Relaxed structures from a DFT study of a free-standing 0.64 nm thick (100) film of TiN (Fm-3m); 3 atomic layers, with 5.6 Cl atoms/nm² adsorbed in an ordered layer on the top face

They can include metastable forms, forms that only their symmetry keeps from distorting, and reference structures, such as a clean host or a free molecule. Many lattices were held, and may come from another functional.

A film (1 Cl, 6 N and 6 Ti atoms), relaxed in PBEsol:
13
Lattice="2.9943 2.9943 0 -2.9943 2.9943 0 0 0 19.2" pbc="T T F"
N -1.481 1.554 7.407
N 1.513 1.555 7.407
Ti 0.016 0.057 7.571
Ti 0.015 3.052 7.585
N 0.016 0.058 9.58
Ti -1.481 1.555 9.563
Ti 1.513 1.555 9.563
N 0.016 3.052 9.571
N -1.481 1.555 11.633
N 1.513 1.555 11.632
Ti 0.016 3.053 11.563
Ti 0.016 0.058 11.789
Cl 0.016 0.06 14.04

A film (1 Cl, 6 N and 6 Ti atoms), relaxed in r2SCAN:
13
Lattice="2.9943 2.9943 0 -2.9943 2.9943 0 0 0 19.2" pbc="T T F"
N -1.443 4.377 7.336
N 1.551 4.377 7.336
Ti 0.054 2.88 7.492
Ti 0.054 5.874 7.514
N 0.054 2.88 9.528
Ti -1.443 4.377 9.515
Ti 1.551 4.377 9.515
N 0.054 5.874 9.522
Ti 0.054 5.874 11.533
N -1.443 4.377 11.603
N 1.551 4.377 11.603
Ti 0.054 2.88 11.809
Cl 0.054 2.88 14.062
